Relaxed structures: Fm-3m Ir(110) on Fd-3m La2Zr2O7(110)

8 cells of Ir(110) on 1 of La2Zr2O7(110), with [001] along [1-10]; the film is strained by −0.5% and −0.5% in the plane and +0.5% along its normal. The learned potential PET-MAD placed the film on the substrate, for up to three pairs of terminations. DFT then relaxed up to 6 Å on each side of the interface, with the rest of the substrate held and the rest of the film rigid, and the same atoms of each slab alone.

The interface (Ir72La20O70Zr20), relaxed in r2SCAN+rVV10:
182
Lattice="7.6252 0 0 0 10.7837 0 0 0 46.08" pbc="T T F"
O 1.7 8.136 7.095
O 5.925 8.134 7.101
La 3.809 9.623 7.323
Zr 0 9.255 7.421
O 1.493 0.008 7.648
O 6.132 0.007 7.647
O 3.814 0.68 8.969
La 1.927 6.744 9.101
La 5.697 6.744 9.095
O 3.81 8.34 9.134
O 0 2.134 9.189
O 3.813 5.228 9.178
O 0 5.549 9.247
Zr 1.81 1.202 9.264
Zr 5.815 1.199 9.263
O 0.003 8.571 9.254
O 2.254 2.711 10.64
O 5.368 2.712 10.636
O 1.597 10.747 10.786
O 6.027 10.748 10.788
Zr 3.811 4.118 10.947
La 7.624 4.053 10.941
La 3.812 9.314 11.176
Zr 0 9.361 11.167
O 1.597 8.108 11.428
O 6.028 8.105 11.424
O 2.242 5.39 11.451
O 5.381 5.387 11.456
O 3.813 0 12.986
La 1.906 1.348 12.986
La 5.719 1.348 12.986
O 0 2.696 12.986
O 3.813 3.158 12.986
O 0 5.854 12.986
Zr 1.906 6.74 12.986
Zr 5.719 6.74 12.986
O 3.813 7.626 12.986
O 0 10.322 12.986
O 2.233 5.392 14.565
O 5.392 5.392 14.565
O 1.579 8.088 14.565
O 6.046 8.088 14.565
La 0 4.044 14.892
Zr 3.813 4.044 14.892
Zr 0 9.436 14.892
La 3.813 9.436 14.892
O 1.579 0 15.219
O 6.046 0 15.219
O 2.233 2.696 15.219
O 5.392 2.696 15.219
O 3.813 0.462 16.799
Zr 1.906 1.348 16.799
Zr 5.719 1.348 16.799
O 0 2.234 16.799
O 3.813 4.93 16.799
O 0 5.392 16.799
La 1.906 6.74 16.799
La 5.719 6.74 16.799
O 3.813 8.088 16.799
O 0 8.55 16.799
O 1.579 0 18.378
O 6.046 0 18.378
O 2.233 2.696 18.378
O 5.392 2.696 18.378
La 0 4.044 18.705
Zr 3.813 4.044 18.705
Zr 0 9.436 18.705
La 3.813 9.436 18.705
O 2.233 5.392 19.032
O 5.392 5.392 19.032
O 1.579 8.088 19.032
O 6.046 8.088 19.032
O 3.813 0 20.611
La 1.906 1.348 20.611
La 5.719 1.348 20.611
O 0 2.696 20.611
O 3.813 3.158 20.611
O 0 5.854 20.611
Zr 1.906 6.74 20.611
Zr 5.719 6.74 20.611
O 3.813 7.626 20.611
O 0 10.322 20.611
O 2.234 5.367 22.143
O 5.392 5.367 22.143
O 1.575 8.078 22.197
O 6.051 8.078 22.197
La 3.812 9.336 22.449
Zr 0 9.363 22.499
La 0.001 4.056 22.625
Zr 3.813 4.111 22.62
O 1.619 10.778 22.827
O 6.006 10.778 22.827
O 2.25 2.714 22.971
O 5.377 2.714 22.97
Zr 1.832 1.257 24.327
Zr 5.794 1.257 24.327
O 0.001 5.533 24.309
O 0.001 2.112 24.398
O 3.813 5.157 24.388
La 1.957 6.662 24.448
La 5.671 6.663 24.446
O 3.813 8.187 24.367
O 0.001 8.851 24.43
O 3.813 0.636 24.532
O 1.539 0.152 26.121
O 6.089 0.152 26.121
La 3.815 9.643 26.211
O 1.724 8.165 26.316
O 5.903 8.165 26.315
Zr 0.001 9.406 26.401
Ir 1.855 0.187 28.256
Ir 5.778 0.187 28.256
Ir 1.907 2.879 28.346
Ir 5.727 2.879 28.346
Ir 1.89 8.181 28.322
Ir 5.744 8.182 28.322
Ir 1.914 5.481 28.359
Ir 5.72 5.482 28.359
Ir 3.817 9.583 29.543
Ir 0.004 1.531 29.614
Ir 3.817 1.501 29.558
Ir 0.004 4.188 29.562
Ir 3.817 4.184 29.553
Ir 0.004 6.853 29.614
Ir 3.817 6.86 29.597
Ir 0.004 9.57 29.599
Ir 1.911 0.143 30.893
Ir 5.722 0.143 30.893
Ir 1.915 8.237 30.939
Ir 5.718 8.237 30.939
Ir 1.912 2.84 30.984
Ir 5.721 2.84 30.984
Ir 1.911 5.534 30.996
Ir 5.722 5.534 30.996
Ir 0.004 1.481 32.33
Ir 3.817 1.48 32.316
Ir 0.004 4.185 32.326
Ir 3.817 4.183 32.324
Ir 0.004 6.893 32.332
Ir 3.817 6.891 32.326
Ir 0.004 9.581 32.323
Ir 3.817 9.581 32.322
Ir 1.91 0.144 33.689
Ir 5.723 0.144 33.689
Ir 1.91 2.84 33.689
Ir 5.723 2.84 33.689
Ir 1.91 5.536 33.689
Ir 5.723 5.536 33.689
Ir 1.91 8.232 33.689
Ir 5.723 8.232 33.689
Ir 0.004 1.492 35.01
Ir 3.817 1.492 35.01
Ir 0.004 4.188 35.01
Ir 3.817 4.188 35.01
Ir 0.004 6.884 35.01
Ir 3.817 6.884 35.01
Ir 0.004 9.58 35.01
Ir 3.817 9.58 35.01
Ir 1.912 0.143 36.393
Ir 5.725 0.143 36.393
Ir 1.912 2.839 36.393
Ir 5.725 2.839 36.393
Ir 1.912 5.535 36.393
Ir 5.725 5.535 36.393
Ir 1.912 8.231 36.393
Ir 5.725 8.231 36.393
Ir 0.008 1.491 37.793
Ir 3.82 1.491 37.793
Ir 0.008 4.187 37.793
Ir 3.82 4.187 37.793
Ir 0.008 6.883 37.793
Ir 3.82 6.883 37.793
Ir 0.008 9.579 37.793
Ir 3.82 9.579 37.793
Ir 1.915 0.144 39.001
Ir 5.728 0.144 39.001
Ir 1.915 2.84 39.001
Ir 5.728 2.84 39.001
Ir 1.915 5.535 39.001
Ir 5.728 5.535 39.001
Ir 1.915 8.231 39.001
Ir 5.728 8.231 39.001

The strained slab of Fm-3m Ir(110) alone (Ir72), relaxed in r2SCAN+rVV10:
72
Lattice="7.6252 0 0 0 10.7837 0 0 0 24" pbc="T T F"
Ir 1.913 0.185 6.69
Ir 5.725 0.185 6.69
Ir 1.913 2.881 6.69
Ir 5.725 2.881 6.69
Ir 1.913 5.577 6.69
Ir 5.725 5.577 6.69
Ir 1.913 8.273 6.69
Ir 5.725 8.273 6.69
Ir 0.006 1.533 7.896
Ir 3.819 1.533 7.896
Ir 0.006 4.229 7.896
Ir 3.819 4.229 7.896
Ir 0.006 6.925 7.896
Ir 3.819 6.925 7.896
Ir 0.006 9.621 7.896
Ir 3.819 9.621 7.896
Ir 1.913 0.186 9.307
Ir 5.725 0.186 9.307
Ir 1.913 2.882 9.307
Ir 5.725 2.882 9.307
Ir 1.913 5.577 9.307
Ir 5.725 5.577 9.307
Ir 1.913 8.273 9.307
Ir 5.725 8.273 9.307
Ir 0.006 1.533 10.652
Ir 3.819 1.533 10.651
Ir 0.006 4.229 10.651
Ir 3.819 4.229 10.652
Ir 0.006 6.925 10.652
Ir 3.819 6.925 10.651
Ir 0.006 9.621 10.652
Ir 3.819 9.621 10.652
Ir 1.913 0.186 12.008
Ir 5.725 0.186 12.008
Ir 1.913 2.881 12.008
Ir 5.725 2.881 12.008
Ir 1.913 5.577 12.008
Ir 5.725 5.577 12.008
Ir 1.913 8.273 12.008
Ir 5.725 8.273 12.008
Ir 0.007 1.534 13.329
Ir 3.819 1.534 13.329
Ir 0.007 4.229 13.329
Ir 3.819 4.229 13.329
Ir 0.007 6.925 13.329
Ir 3.819 6.925 13.329
Ir 0.007 9.621 13.329
Ir 3.819 9.621 13.329
Ir 1.914 0.184 14.712
Ir 5.727 0.184 14.712
Ir 1.914 2.881 14.712
Ir 5.727 2.881 14.712
Ir 1.914 5.576 14.712
Ir 5.727 5.576 14.712
Ir 1.914 8.272 14.712
Ir 5.727 8.272 14.712
Ir 0.01 1.533 16.112
Ir 3.823 1.533 16.112
Ir 0.01 4.229 16.112
Ir 3.823 4.229 16.112
Ir 0.01 6.925 16.112
Ir 3.823 6.925 16.112
Ir 0.01 9.621 16.112
Ir 3.823 9.621 16.112
Ir 1.918 0.185 17.32
Ir 5.73 0.185 17.32
Ir 1.918 2.881 17.32
Ir 5.73 2.881 17.32
Ir 1.918 5.577 17.32
Ir 5.73 5.577 17.32
Ir 1.918 8.273 17.32
Ir 5.73 8.273 17.32
